Relaxed point defects in KMgP (P4/nmm)

Each is one defect in a periodic cell, named by the atoms that it adds and removes. Nearby atoms may have rearranged, and its site needn't be the most stable one. Unless it was free, the lattice is the bulk crystal's, which may come from another functional.

One P vacancy (K16Mg16P15, charge -3, atomic moments summing to 0.8 μB), relaxed in r2SCAN:
47
Lattice="0 8.8936 -7.5635 8.8936 0 -7.5635 -8.8936 0 -7.5635" pbc="T T T"
K -1.188 7.706 -19.921
K 1.097 5.548 -17.855
P -1.157 3.377 -16.628
P -5.513 7.732 -16.631
P -1.109 7.784 -16.506
P 3.337 7.779 -16.518
Mg -1.098 5.53 -15.17
Mg 3.305 5.538 -15.158
Mg -3.362 7.794 -15.168
Mg 5.577 7.809 -15.154
Mg 1.11 7.797 -15.133
Mg -0.968 1.154 -14.964
Mg 1.067 3.181 -14.96
Mg -7.737 7.933 -14.96
P -3.336 5.555 -13.774
P 1.105 5.608 -13.754
P 5.557 5.556 -13.785
K 3.329 7.783 -12.46
K -5.554 3.339 -12.449
K 3.407 3.411 -12.358
K -1.118 7.771 -12.448
K -1.207 3.426 -12.33
K -5.468 7.684 -12.331
K 1.113 1.11 -10.399
K -3.34 1.093 -10.292
K 5.565 1.123 -10.299
K -3.333 5.558 -10.255
K 1.126 5.561 -10.294
K 5.56 5.557 -10.343
P -5.542 3.346 -9.002
P -1.111 3.333 -8.951
P -1.122 7.77 -8.999
P 3.333 3.329 -8.944
Mg -1.094 1.108 -7.565
Mg 3.317 1.111 -7.569
Mg -3.353 3.303 -7.592
Mg 1.114 3.314 -7.569
Mg 5.584 3.317 -7.607
Mg -1.082 5.576 -7.591
Mg 3.321 5.582 -7.608
Mg -5.702 1.067 -7.4
P -3.283 1.103 -6.185
P 1.112 1.109 -6.163
P 5.504 1.116 -6.188
P 1.119 5.504 -6.19
K -1.108 3.331 -4.897
K 1.115 1.112 -2.665

One P vacancy (K16Mg16P15, charge -1, atomic moments summing to 0.8 μB), relaxed in r2SCAN:
47
Lattice="0 8.8936 -7.5635 8.8936 0 -7.5635 -8.8936 0 -7.5635" pbc="T T T"
K -1.073 7.822 -19.982
K 1.099 5.589 -17.857
P -1.166 3.386 -16.637
P -5.502 7.724 -16.638
P -1.106 7.784 -16.502
P 3.345 7.768 -16.474
Mg -1.119 5.546 -15.157
Mg -3.343 7.772 -15.156
Mg -7.707 7.859 -15.151
Mg -1.037 1.184 -15.148
Mg 1.036 3.252 -15.146
Mg 3.32 5.539 -15.114
Mg 1.11 7.773 -15.107
Mg 5.574 7.794 -15.115
P 1.093 5.534 -13.748
P -3.336 5.556 -13.745
P 5.558 5.557 -13.729
K -5.545 3.348 -12.407
K 3.298 3.295 -12.418
K -1.125 7.764 -12.408
K 3.343 7.772 -12.433
K -1.186 3.404 -12.346
K -5.489 7.709 -12.346
K -3.301 1.097 -10.293
K 5.523 1.121 -10.295
K 1.124 5.52 -10.294
K 5.559 5.556 -10.346
K 1.113 1.111 -10.192
K -3.335 5.556 -10.233
P -5.569 3.321 -8.942
P -1.121 3.344 -8.909
P 3.331 3.33 -8.937
P -1.102 7.79 -8.946
Mg -5.633 1.033 -7.583
Mg 5.568 3.339 -7.592
Mg -1.097 5.574 -7.551
Mg 3.343 5.567 -7.593
Mg -1.117 1.108 -7.543
Mg 3.341 1.112 -7.543
Mg -3.35 3.318 -7.55
Mg 1.115 3.341 -7.543
P -3.353 1.092 -6.185
P 1.112 1.11 -6.157
P 5.576 1.126 -6.184
P 1.13 5.581 -6.184
K -1.119 3.343 -4.87
K 1.112 1.109 -2.751

One P vacancy (K16Mg16P15, charge -2, atomic moments summing to 1.1 μB), relaxed in r2SCAN:
47
Lattice="0 8.8936 -7.5635 8.8936 0 -7.5635 -8.8936 0 -7.5635" pbc="T T T"
K -1.17 7.721 -19.926
K 1.109 5.565 -17.854
P -1.133 3.355 -16.574
P -5.535 7.756 -16.577
P -1.114 7.779 -16.499
P 3.336 7.78 -16.506
Mg 3.32 5.541 -15.151
Mg -1.097 5.538 -15.149
Mg -3.354 7.794 -15.148
Mg 1.112 7.786 -15.121
Mg 5.575 7.794 -15.15
Mg -0.988 1.106 -15.047
Mg 1.115 3.21 -15.046
Mg -7.785 7.902 -15.049
P -3.336 5.556 -13.76
P 5.558 5.556 -13.754
P 1.114 5.583 -13.748
K -5.551 3.342 -12.444
K -1.151 3.373 -12.366
K 3.389 3.393 -12.364
K -5.522 7.741 -12.367
K -1.121 7.771 -12.444
K 3.333 7.783 -12.438
K -3.325 1.105 -10.291
K 1.111 1.109 -10.303
K 5.551 1.113 -10.291
K 1.115 5.544 -10.29
K -3.335 5.555 -10.294
K 5.56 5.554 -10.3
P -5.529 3.362 -9.03
P -1.141 7.749 -9.031
P -1.111 3.332 -8.94
P 3.339 3.335 -8.937
Mg -1.107 1.109 -7.555
Mg 3.33 1.111 -7.557
Mg -3.351 3.318 -7.586
Mg 1.113 3.327 -7.557
Mg 5.578 3.318 -7.584
Mg -1.097 5.572 -7.587
Mg 3.321 5.575 -7.586
Mg -5.682 1.113 -7.486
P -3.312 1.112 -6.183
P 1.112 1.11 -6.162
P 5.534 1.107 -6.184
P 1.11 5.531 -6.185
K -1.109 3.333 -4.875
K 1.111 1.109 -2.708

One P vacancy (K16Mg16P15, charge -4, atomic moments summing to 0.4 μB), relaxed in r2SCAN:
47
Lattice="0 8.8936 -7.5635 8.8936 0 -7.5635 -8.8936 0 -7.5635" pbc="T T T"
K -1.235 7.657 -19.897
K 1.096 5.517 -17.843
P -1.136 3.351 -16.575
P -5.533 7.753 -16.582
P -1.115 7.776 -16.503
P 3.324 7.784 -16.54
Mg -1.077 5.522 -15.156
Mg 3.3 5.526 -15.183
Mg -3.367 7.812 -15.156
Mg 1.112 7.814 -15.151
Mg 5.579 7.803 -15.201
Mg -0.95 1.105 -14.896
Mg -7.786 7.956 -14.887
Mg 1.127 3.147 -14.795
P -3.338 5.553 -13.79
P 5.562 5.56 -13.814
P 1.119 5.662 -13.752
K -5.569 3.326 -12.495
K -1.103 7.788 -12.485
K 3.324 7.799 -12.475
K -1.242 3.421 -12.321
K 3.5 3.51 -12.283
K -5.475 7.65 -12.325
K 1.128 1.126 -10.527
K -3.368 1.092 -10.282
K 5.574 1.116 -10.311
K -3.349 5.543 -10.303
K 1.116 5.573 -10.307
K 5.578 5.571 -10.289
P -5.512 3.374 -9.077
P -1.171 7.721 -9.111
P -1.107 3.32 -8.973
P 3.339 3.335 -8.938
Mg -1.077 1.109 -7.584
Mg 3.307 1.107 -7.589
Mg -3.363 3.299 -7.617
Mg 1.11 3.305 -7.589
Mg 5.589 3.302 -7.604
Mg -1.088 5.58 -7.638
Mg 3.305 5.588 -7.608
Mg -5.728 1.128 -7.25
P -3.232 1.117 -6.184
P 1.117 1.114 -6.172
P 5.474 1.095 -6.203
P 1.098 5.474 -6.206
K -1.092 3.325 -4.912
K 1.125 1.122 -2.604

One interstitial P atom (K16Mg16P17, charge +1), loosely relaxed in r2SCAN:
49
Lattice="0 8.8936 -7.5635 8.8936 0 -7.5635 -8.8936 0 -7.5635" pbc="T T T"
K -1.144 7.762 -20.019
K 1.098 5.604 -17.871
P -1.117 3.35 -16.558
P -5.582 7.722 -16.566
P -1.153 7.771 -16.558
P 3.225 8 -16.472
Mg 1.097 3.341 -15.173
Mg -1.139 5.542 -15.203
Mg -3.359 7.768 -15.181
Mg 5.548 7.874 -15.184
Mg 1.005 7.835 -15.123
Mg 3.336 5.488 -15.041
Mg -5.562 5.63 -15.04
P 1.089 1.112 -13.822
P -3.35 5.523 -13.787
P 1.112 5.583 -13.797
P 5.543 5.589 -13.786
K -1.142 3.353 -12.467
K -1.101 7.607 -12.498
K 3.341 3.151 -12.36
K -5.564 3.415 -12.363
K 3.332 7.704 -12.368
K -5.554 7.972 -12.358
K 0.771 1.109 -10.435
K -3.37 1.113 -10.301
K 1.094 5.514 -10.312
K 5.523 5.523 -10.314
K -3.367 5.587 -10.317
P 3.793 1.114 -9.874
P -1.153 3.348 -9.001
P -5.58 3.394 -9.002
P -1.118 7.762 -8.993
P 3.233 3.121 -8.908
Mg -5.584 1.112 -7.629
Mg -1.185 1.115 -7.601
Mg 7.773 1.111 -7.601
Mg 5.549 3.243 -7.623
Mg -3.358 3.347 -7.615
Mg 1.005 3.287 -7.562
Mg -1.139 5.572 -7.637
Mg 1.096 7.775 -7.606
Mg 3.29 1.112 -7.23
P -3.378 1.111 -6.305
P 1.111 5.537 -6.224
P 0.995 1.114 -6.087
P 5.573 1.112 -6.101
K -1.095 3.515 -4.924
K -2.297 1.111 -3.293
K 1.201 1.11 -2.739

One interstitial P atom (K16Mg16P17, charge +3), loosely relaxed in r2SCAN:
49
Lattice="0 8.8936 -7.5635 8.8936 0 -7.5635 -8.8936 0 -7.5635" pbc="T T T"
K -1.107 7.79 -19.968
K 0.988 5.565 -17.831
P -5.56 7.728 -16.622
P -1.074 3.317 -16.481
P -1.158 7.807 -16.477
P 3.339 7.788 -16.455
Mg 1.171 3.459 -15.213
Mg -3.403 7.661 -15.205
Mg -3.341 3.34 -15.104
Mg -1.116 5.56 -15.07
Mg 3.331 5.605 -15.128
Mg 1.111 7.78 -15.102
Mg 5.551 7.782 -15.093
P 1.444 1.122 -13.758
P -3.326 5.555 -13.729
P 1.099 5.562 -13.731
P 5.564 5.559 -13.727
P 3.328 1.092 -12.756
K -5.557 3.269 -12.403
K -1.114 3.346 -12.394
K -1.118 7.774 -12.394
K 3.328 7.844 -12.403
K 3.331 4.055 -12.083
K -5.558 7.031 -12.059
K -3.241 1.115 -10.396
K 1.247 1.109 -10.301
K 5.418 1.113 -10.3
K -3.228 5.568 -10.253
K 1.011 5.552 -10.253
K 5.666 5.554 -10.27
P -5.561 3.399 -9.064
P -1.162 3.323 -8.898
P 3.326 3.334 -8.896
P -1.064 7.798 -8.893
Mg -5.562 1.119 -7.995
Mg -0.951 1.114 -7.705
Mg 7.618 1.116 -7.703
Mg -3.409 3.452 -7.64
Mg 3.336 5.514 -7.561
Mg 1.184 7.665 -7.634
Mg 3.332 1.114 -7.534
Mg 1.115 3.339 -7.532
Mg -1.113 5.559 -7.493
P -3.68 1.116 -6.19
P 1.067 1.113 -6.163
P 5.598 1.113 -6.161
P 1.101 5.557 -6.161
K -1.123 3.33 -4.84
K 1.01 1.109 -2.835

One interstitial P atom (K16Mg16P17, charge -1), loosely relaxed in r2SCAN:
49
Lattice="0 8.8936 -7.5635 8.8936 0 -7.5635 -8.8936 0 -7.5635" pbc="T T T"
K -0.933 7.923 -20.026
K 1.129 5.626 -17.903
P -1.117 3.385 -16.647
P -5.469 7.737 -16.645
P -1.056 7.798 -16.592
P 3.414 7.748 -16.481
Mg -1.085 5.595 -15.198
Mg -3.259 7.769 -15.196
Mg 1.152 7.815 -15.165
Mg -1.203 1.245 -15.086
Mg 1.025 3.472 -15.086
Mg 3.346 5.566 -15.059
Mg -7.609 7.648 -15.084
Mg 5.598 7.816 -15.059
P -3.293 5.56 -13.827
P 1.101 5.701 -13.755
P 5.603 5.562 -13.722
P 1.918 0.351 -13.28
P 0.399 1.872 -13.279
K 3.244 3.2 -12.465
K -5.566 3.283 -12.407
K -1.019 7.832 -12.407
K 3.349 7.811 -12.439
K -1.455 3.716 -12.157
K -5.159 7.374 -12.162
K 5.603 5.559 -10.398
K -3.222 1.095 -10.341
K 1.152 1.114 -10.309
K 5.527 1.124 -10.345
K 1.176 5.484 -10.35
K -3.288 5.563 -10.059
P 3.364 3.323 -9.028
P -1.103 3.373 -8.916
P -5.577 3.276 -8.826
P -1.004 7.845 -8.822
Mg -1.038 1.111 -7.601
Mg 3.348 1.115 -7.601
Mg 1.158 3.305 -7.6
Mg 5.567 3.349 -7.636
Mg 3.393 5.525 -7.638
Mg -5.381 0.984 -7.522
Mg -3.287 3.306 -7.496
Mg -1.035 5.555 -7.495
P -3.153 1.061 -6.19
P 1.155 1.113 -6.202
P 5.462 1.164 -6.188
P 1.209 5.419 -6.188
K -1.04 3.306 -4.877
K 1.154 1.114 -2.667

One interstitial P atom (K16Mg16P17, charge -3), relaxed in r2SCAN:
49
Lattice="0 8.8936 -7.5635 8.8936 0 -7.5635 -8.8936 0 -7.5635" pbc="T T T"
K -1.18 7.766 -20.03
K 1.098 5.491 -17.791
P -1.119 3.395 -16.573
P -1.099 7.721 -16.572
P -5.558 7.762 -16.474
P 3.336 7.492 -16.358
Mg 1.154 7.79 -15.151
Mg 5.519 7.791 -15.154
Mg 1.12 3.295 -15.101
Mg -1.111 5.559 -15.13
Mg -7.769 7.824 -15.105
Mg -3.347 7.821 -15.106
Mg 3.335 5.446 -15.016
Mg -5.56 5.671 -15.021
P 0.821 1.111 -13.899
P 1.052 5.549 -13.682
P 5.619 5.549 -13.685
P -3.277 5.566 -13.689
K -5.562 3.161 -12.617
K 3.337 7.955 -12.613
K -1.187 3.352 -12.473
K -1.043 7.765 -12.471
K 3.335 3.993 -11.968
K -5.553 7.133 -11.976
P 3.334 1.116 -11.341
K 0.459 1.115 -10.718
K 6.213 1.116 -10.718
K -3.318 5.485 -10.22
K 1.09 5.629 -10.222
K 5.58 5.627 -10.23
K -3.506 1.11 -10.075
P -1.103 3.394 -9.008
P -1.122 7.722 -9.008
P -5.556 3.349 -8.893
Mg 3.337 1.111 -8.843
P 3.333 3.623 -8.793
Mg -1 1.11 -7.673
Mg 7.668 1.111 -7.675
Mg 1.15 3.325 -7.589
Mg 5.517 3.326 -7.592
Mg -1.11 5.558 -7.563
Mg -3.341 3.292 -7.536
Mg -5.56 1.121 -6.275
P -3.049 1.107 -6.335
P 1.097 1.11 -6.228
P 5.57 1.112 -6.23
P 1.054 5.571 -6.121
K -1.04 3.351 -4.903
K 1.285 1.115 -2.514

One interstitial P atom (K16Mg16P17, charge +2, atomic moments summing to 0.5 μB), loosely relaxed in r2SCAN:
49
Lattice="0 8.8936 -7.5635 8.8936 0 -7.5635 -8.8936 0 -7.5635" pbc="T T T"
K -1.089 7.791 -19.975
K 1.002 5.547 -17.82
P -5.558 7.722 -16.626
P -1.08 3.324 -16.488
P -1.15 7.797 -16.486
P 3.335 7.792 -16.45
Mg 1.174 3.419 -15.172
Mg -3.404 7.704 -15.167
Mg -3.339 3.341 -15.106
Mg -1.115 5.561 -15.076
Mg 3.331 5.602 -15.131
Mg 1.11 7.779 -15.104
Mg 5.554 7.781 -15.1
P 1.388 1.114 -13.793
P -3.323 5.551 -13.727
P 1.094 5.568 -13.727
P 5.567 5.57 -13.728
P 3.331 1.089 -12.763
K -5.559 3.28 -12.414
K -1.094 3.337 -12.405
K -1.135 7.784 -12.405
K 3.33 7.835 -12.414
K 3.332 4.033 -12.088
K -5.561 7.045 -12.062
K -3.25 1.115 -10.377
K 1.261 1.111 -10.316
K 5.404 1.112 -10.316
K 5.653 5.573 -10.259
K -3.235 5.549 -10.245
K 1.018 5.569 -10.246
P -5.562 3.402 -9.064
P -1.155 3.324 -8.913
P 3.33 3.332 -8.89
P -1.074 7.795 -8.912
Mg -5.561 1.116 -7.969
Mg -0.983 1.111 -7.698
Mg 7.648 1.116 -7.698
Mg -3.407 3.419 -7.605
Mg 3.334 5.52 -7.566
Mg 1.18 7.703 -7.603
Mg 3.332 1.114 -7.535
Mg 1.11 3.34 -7.537
Mg -1.114 5.56 -7.508
P -3.618 1.121 -6.226
P 1.06 1.113 -6.159
P 5.604 1.115 -6.158
P 1.097 5.551 -6.165
K -1.142 3.33 -4.847
K 1.019 1.111 -2.816

One interstitial Mg atom (K16Mg17P16, charge +2), relaxed in r2SCAN:
49
Lattice="0 8.8936 -7.5635 8.8936 0 -7.5635 -8.8936 0 -7.5635" pbc="T T T"
K -1.06 7.795 -19.994
K 1.124 5.57 -17.883
P -5.572 7.556 -16.719
P -1.145 3.303 -16.545
P 3.317 7.745 -16.504
P -1.098 7.757 -16.456
Mg 1.015 3.314 -15.265
Mg -3.367 7.674 -15.178
Mg -1.108 5.511 -15.067
Mg 3.321 5.55 -15.134
Mg 1.121 7.762 -15.11
Mg 5.52 7.762 -15.114
P 1.244 1.104 -13.842
Mg 3.304 2.687 -13.674
P 1.145 5.438 -13.714
P 5.497 5.449 -13.713
P -3.347 5.53 -13.728
K 3.323 8.002 -12.451
K -5.576 3.31 -12.379
K -1.082 3.256 -12.425
K -5.578 7.756 -12.418
K -1.203 7.804 -12.439
K 3.319 5.011 -11.438
K -3.209 1.066 -10.368
K 1.199 1.135 -10.328
K 5.442 1.133 -10.331
K -3.381 5.568 -10.321
K 0.675 5.58 -10.271
K 5.955 5.579 -10.259
P -1.109 3.303 -8.981
P -5.574 3.264 -8.912
P 3.321 3.257 -8.903
P -1.16 7.758 -8.904
Mg -5.569 0.837 -7.984
Mg -3.273 3.319 -7.689
Mg -1.101 1.098 -7.597
Mg 3.321 1.084 -7.552
Mg 7.742 1.092 -7.597
Mg 1.097 3.306 -7.551
Mg 3.319 5.467 -7.576
Mg 1.11 7.678 -7.619
Mg 5.543 3.303 -7.547
Mg -1.147 5.516 -7.508
P -3.507 1.108 -6.279
P 1.065 1.087 -6.159
P 5.575 1.087 -6.157
P 1.091 5.535 -6.17
K -1.169 3.266 -4.86
K 0.957 1.06 -2.811

One interstitial Mg atom (K16Mg17P16, charge +1, atomic moments summing to 0.4 μB), relaxed in r2SCAN:
49
Lattice="0 8.8936 -7.5635 8.8936 0 -7.5635 -8.8936 0 -7.5635" pbc="T T T"
K -1.072 7.793 -20.007
K 1.127 5.54 -17.865
P -5.573 7.618 -16.725
P -1.084 3.315 -16.512
P -1.105 7.769 -16.54
P 3.319 7.758 -16.516
Mg -3.366 7.683 -15.23
Mg 1.139 3.33 -15.142
Mg -1.093 5.539 -15.099
Mg 3.318 5.539 -15.104
Mg 1.103 7.776 -15.144
Mg 5.535 7.776 -15.141
P 1.204 1.022 -13.858
P -3.345 5.543 -13.763
P 1.089 5.56 -13.728
P 5.544 5.553 -13.734
Mg 3.325 2.182 -13.015
K -1.186 7.793 -12.455
K 3.317 8.021 -12.471
K -5.576 3.324 -12.445
K -1.086 3.28 -12.447
K -5.574 7.626 -12.416
K 3.314 5.013 -11.539
K -3.246 1.109 -10.372
K 1.167 1.143 -10.31
K 5.477 1.142 -10.308
K -3.383 5.54 -10.302
K 0.705 5.547 -10.27
K 5.927 5.537 -10.27
P -5.575 3.309 -9.005
P -1.168 3.314 -8.952
P -1.15 7.774 -8.967
P 3.321 3.29 -8.899
Mg -5.575 0.948 -7.954
Mg 1.111 7.683 -7.663
Mg -1.122 1.092 -7.626
Mg 3.319 1.101 -7.579
Mg 7.761 1.092 -7.62
Mg -3.393 3.328 -7.584
Mg 1.08 3.319 -7.568
Mg 5.559 3.318 -7.564
Mg 3.318 5.491 -7.609
Mg -1.163 5.54 -7.536
P -3.453 1.022 -6.296
P 1.057 1.104 -6.19
P 5.58 1.103 -6.184
P 1.086 5.542 -6.2
K -1.174 3.281 -4.887
K 0.989 1.112 -2.812

P in place of one K atom (K15Mg16P17, charge +2), loosely relaxed in r2SCAN:
48
Lattice="0 8.8936 -7.5635 8.8936 0 -7.5635 -8.8936 0 -7.5635" pbc="T T T"
K -0.892 8.049 -19.807
K 1.118 5.51 -17.888
P -1.18 3.297 -16.613
P -5.573 7.72 -16.612
P -1.195 7.709 -16.533
P 3.429 7.698 -16.547
Mg 1.117 7.707 -15.399
Mg 1.112 3.328 -15.231
Mg -1.138 5.507 -15.185
Mg 3.365 5.507 -15.176
Mg -3.395 7.707 -15.161
Mg 5.62 7.706 -15.157
Mg -3.253 3.267 -15.07
Mg -5.605 5.668 -15.05
P 1.111 1.139 -13.923
P -3.383 5.473 -13.805
P 5.607 5.48 -13.774
P 1.113 5.555 -13.845
K -1.134 7.675 -12.519
K 3.361 7.668 -12.51
K -0.93 3.185 -12.381
K 3.146 3.185 -12.367
K -5.407 3.326 -12.362
K -5.775 8.043 -12.256
K -3.335 1.017 -10.359
K 5.568 1.011 -10.363
K -3.326 5.566 -10.373
K 1.107 5.584 -10.383
K 5.553 5.568 -10.359
P -1.093 7.72 -9.052
P -5.485 3.296 -9.042
P 1.115 1.924 -8.94
P -0.805 3.253 -8.936
P 3.021 3.253 -8.927
Mg -5.566 1.074 -7.662
Mg 7.791 1.073 -7.667
Mg 1.112 7.834 -7.659
Mg -1.268 0.971 -7.637
Mg 3.493 0.961 -7.642
Mg -3.417 3.273 -7.491
Mg -1.07 5.668 -7.48
Mg 1.108 3.672 -7.158
P 1.116 1.195 -6.62
P -3.364 1.06 -6.201
P 5.584 1.058 -6.204
P 1.108 5.766 -6.017
K -1.262 3.332 -4.796
K 1.114 1.099 -2.781

P in place of one K atom (K15Mg16P17, charge -2), relaxed in r2SCAN:
48
Lattice="0 8.8936 -7.5635 8.8936 0 -7.5635 -8.8936 0 -7.5635" pbc="T T T"
K -1.042 7.85 -19.924
K 2.969 8.287 -19.608
K 1.12 5.531 -17.874
P -1.122 3.321 -16.585
P -5.569 7.769 -16.585
P 3.374 7.584 -16.455
P -1.167 7.724 -16.524
Mg 1.067 3.306 -15.195
Mg 1.09 7.783 -15.234
Mg -1.137 5.519 -15.107
Mg 3.324 5.487 -15.089
Mg 5.539 7.716 -15.121
Mg -3.373 7.753 -15.107
Mg -3.241 3.286 -15.033
Mg -5.606 5.65 -15.032
P 1.064 1.062 -13.949
P 1.073 5.517 -13.753
P -3.361 5.53 -13.725
P 5.534 5.531 -13.648
K -5.609 3.284 -12.525
K 3.307 3.304 -12.496
K 3.287 7.786 -12.488
K -1.136 7.754 -12.436
K -0.612 2.971 -12.051
K -3.385 5.506 -10.366
K -3.361 1.114 -10.312
K 5.42 1.179 -10.284
K 1.185 5.413 -10.285
K 5.589 5.585 -10.291
P 2.153 2.145 -9.922
P -5.589 3.3 -8.988
P -1.165 7.723 -9.03
P -1.304 3.371 -8.891
P 3.549 3.547 -8.85
Mg 3.191 1.052 -7.805
Mg 1.056 3.181 -7.807
Mg -1.113 1.087 -7.667
Mg -5.585 1.064 -7.631
Mg 7.741 1.064 -7.649
Mg -1.173 5.535 -7.557
Mg 1.068 7.738 -7.647
Mg -3.403 3.322 -7.526
P -3.374 1.071 -6.189
P 1.084 1.082 -6.18
P 5.545 1.05 -6.208
P 1.052 5.544 -6.205
K -1.104 3.287 -4.923
K 1.084 1.079 -2.73

P in place of one K atom (K15Mg16P17, charge -4), relaxed in r2SCAN:
48
Lattice="0 8.8936 -7.5635 8.8936 0 -7.5635 -8.8936 0 -7.5635" pbc="T T T"
K -0.766 8.126 -19.637
K 1.12 5.509 -17.856
P -1.114 3.336 -16.555
P -5.554 7.776 -16.555
P -1.327 7.565 -16.426
P 3.559 7.557 -16.437
Mg 1.112 8.032 -15.692
Mg 1.114 3.341 -15.16
Mg -3.276 3.347 -15.002
Mg -1.13 5.498 -15.005
Mg 3.364 5.499 -15.004
Mg -5.54 5.614 -15.004
Mg -3.393 7.763 -15.004
Mg 5.618 7.756 -15.002
P 1.113 1.11 -13.998
P 1.116 5.485 -13.707
P -3.335 5.555 -13.567
P 5.559 5.556 -13.543
K -5.649 3.239 -12.628
K -1.023 7.871 -12.626
K 3.249 7.872 -12.614
K -0.743 2.963 -12.072
K 2.995 2.99 -12.077
K -5.926 8.148 -12.072
K -3.381 1.115 -10.29
K 5.61 1.102 -10.29
K -3.335 5.557 -10.331
K 1.107 5.607 -10.294
K 5.559 5.556 -10.28
P 1.109 1.107 -10
P -5.553 3.336 -8.994
P -1.112 7.777 -8.993
P 3.553 3.549 -8.862
P -1.335 3.557 -8.874
Mg 3.06 1.108 -8.154
Mg -0.844 1.11 -8.142
Mg 1.11 3.074 -8.135
Mg -5.55 1.111 -7.595
Mg 7.777 1.109 -7.594
Mg 1.113 7.773 -7.595
Mg -3.392 3.358 -7.438
Mg -1.137 5.615 -7.44
P 1.111 1.108 -6.256
P -3.412 1.112 -6.138
P 5.641 1.106 -6.135
P 1.109 5.632 -6.14
K -1.024 3.243 -5.049
K 1.114 1.11 -2.663

P in place of one K atom (K15Mg16P17, charge +1, atomic moments summing to 0.4 μB), loosely relaxed in r2SCAN:
48
Lattice="0 8.8936 -7.5635 8.8936 0 -7.5635 -8.8936 0 -7.5635" pbc="T T T"
K -0.913 7.974 -19.849
K 1.117 5.54 -17.871
P -1.174 3.305 -16.586
P -5.551 7.716 -16.587
P -1.145 7.72 -16.521
P 3.377 7.718 -16.526
Mg 1.114 3.312 -15.225
Mg -1.121 5.519 -15.161
Mg 3.349 5.522 -15.157
Mg -3.351 7.728 -15.163
Mg 1.116 7.744 -15.248
Mg 5.576 7.727 -15.158
Mg -5.623 5.613 -15.082
Mg -3.223 3.275 -15.037
P 1.113 1.093 -13.937
P -3.393 5.481 -13.79
P 1.112 5.51 -13.811
P 5.617 5.482 -13.773
K -1.119 7.728 -12.476
K 3.344 7.726 -12.465
K -0.91 3.174 -12.394
K 3.132 3.178 -12.387
K -5.471 3.276 -12.34
K -5.754 7.97 -12.296
K -3.341 5.565 -10.356
K 1.107 5.703 -10.406
K -3.293 1.039 -10.316
K 5.521 1.033 -10.318
K 5.565 5.56 -10.346
P 1.111 2.472 -9.764
P -5.491 3.306 -9.021
P -0.821 3.31 -8.99
P 3.04 3.311 -8.982
P -1.116 7.718 -9.028
Mg -5.553 1.062 -7.663
Mg 7.776 1.06 -7.661
Mg -1.023 1.006 -7.608
Mg 3.251 1.002 -7.603
Mg 1.112 7.781 -7.65
Mg -3.446 3.279 -7.469
Mg -1.051 5.612 -7.516
Mg 1.11 3.338 -7.194
P -3.312 1.075 -6.239
P 5.538 1.073 -6.231
P 1.113 1.045 -6.097
P 1.109 5.606 -6.091
K -1.197 3.277 -4.776
K 1.112 1.08 -2.756

P in place of one K atom (K15Mg16P17, charge -1, atomic moments summing to 0.5 μB), relaxed in r2SCAN:
48
Lattice="0 8.8936 -7.5635 8.8936 0 -7.5635 -8.8936 0 -7.5635" pbc="T T T"
K -1.016 7.876 -19.913
K 1.104 5.544 -17.874
P -1.148 3.323 -16.58
P -5.568 7.74 -16.579
P -1.16 7.731 -16.521
P 3.367 7.668 -16.485
Mg 1.076 3.314 -15.203
Mg 1.089 7.797 -15.23
Mg -1.134 5.527 -15.122
Mg 3.323 5.509 -15.109
Mg 5.548 7.73 -15.125
Mg -3.365 7.756 -15.121
Mg -3.252 3.297 -15.037
Mg -5.597 5.638 -15.032
P 1.073 1.072 -13.945
P 1.083 5.523 -13.765
P -3.369 5.521 -13.738
P 5.539 5.538 -13.685
K 3.276 3.272 -12.461
K -1.132 7.761 -12.451
K -5.593 3.303 -12.443
K 3.292 7.752 -12.449
K -0.764 3.036 -12.19
K -5.859 8.139 -12.183
K -3.365 5.527 -10.357
K -3.348 1.1 -10.31
K 5.469 1.111 -10.307
K 1.111 5.468 -10.307
K 5.596 5.592 -10.321
P 2.073 2.043 -9.818
P -5.573 3.318 -8.999
P -1.16 7.731 -9.028
P -1.224 3.366 -8.924
P 3.481 3.478 -8.941
Mg -1.095 1.087 -7.669
Mg 7.75 1.071 -7.657
Mg 1.073 7.746 -7.654
Mg 3.225 1.043 -7.635
Mg -5.577 1.073 -7.639
Mg 1.05 3.217 -7.649
Mg -1.16 5.544 -7.561
Mg -3.381 3.321 -7.547
P -3.368 1.081 -6.204
P 5.538 1.073 -6.207
P 1.073 5.536 -6.205
P 1.083 1.081 -6.126
K -1.137 3.291 -4.889
K 1.086 1.082 -2.728

P in place of one K atom (K15Mg16P17, charge -3, atomic moments summing to 0.5 μB), relaxed in r2SCAN:
48
Lattice="0 8.8936 -7.5635 8.8936 0 -7.5635 -8.8936 0 -7.5635" pbc="T T T"
K -0.817 8.089 -19.741
K 1.118 5.56 -17.865
P -1.149 3.339 -16.578
P -5.519 7.775 -16.579
P -1.2 7.588 -16.42
P 3.424 7.588 -16.425
Mg 1.113 3.329 -15.231
Mg 1.113 7.685 -15.195
Mg -3.335 3.303 -15.022
Mg -1.161 5.467 -15.026
Mg 3.388 5.468 -15.027
Mg -5.508 5.647 -15.028
Mg -3.334 7.81 -15.022
Mg 5.557 7.807 -15.023
P 1.112 1.11 -14.056
P 1.114 5.482 -13.71
P -3.336 5.556 -13.602
P 5.559 5.556 -13.596
K -5.55 3.22 -12.538
K -1.12 7.895 -12.538
K 3.345 7.892 -12.53
K -0.808 3.015 -12.182
K 3.041 3.022 -12.178
K -5.859 8.095 -12.185
K -3.335 5.556 -10.3
K 1.109 5.554 -10.301
K 5.559 5.556 -10.285
K -3.265 1.113 -10.25
P 1.115 1.106 -10.232
K 5.491 1.103 -10.249
P -5.518 3.339 -9.017
P -1.149 7.775 -9.016
P -1.199 3.526 -8.863
P 3.424 3.526 -8.856
Mg -0.545 1.109 -8.28
Mg 2.771 1.112 -8.276
Mg 1.112 7.784 -7.667
Mg -5.542 1.111 -7.625
Mg 7.766 1.109 -7.625
Mg 1.111 3.428 -7.629
Mg -3.332 3.305 -7.459
Mg -1.164 5.645 -7.464
P 1.11 1.109 -6.216
P -3.473 1.112 -6.095
P 5.696 1.107 -6.095
P 1.111 5.631 -6.147
K -1.122 3.221 -4.965
K 1.114 1.11 -2.709
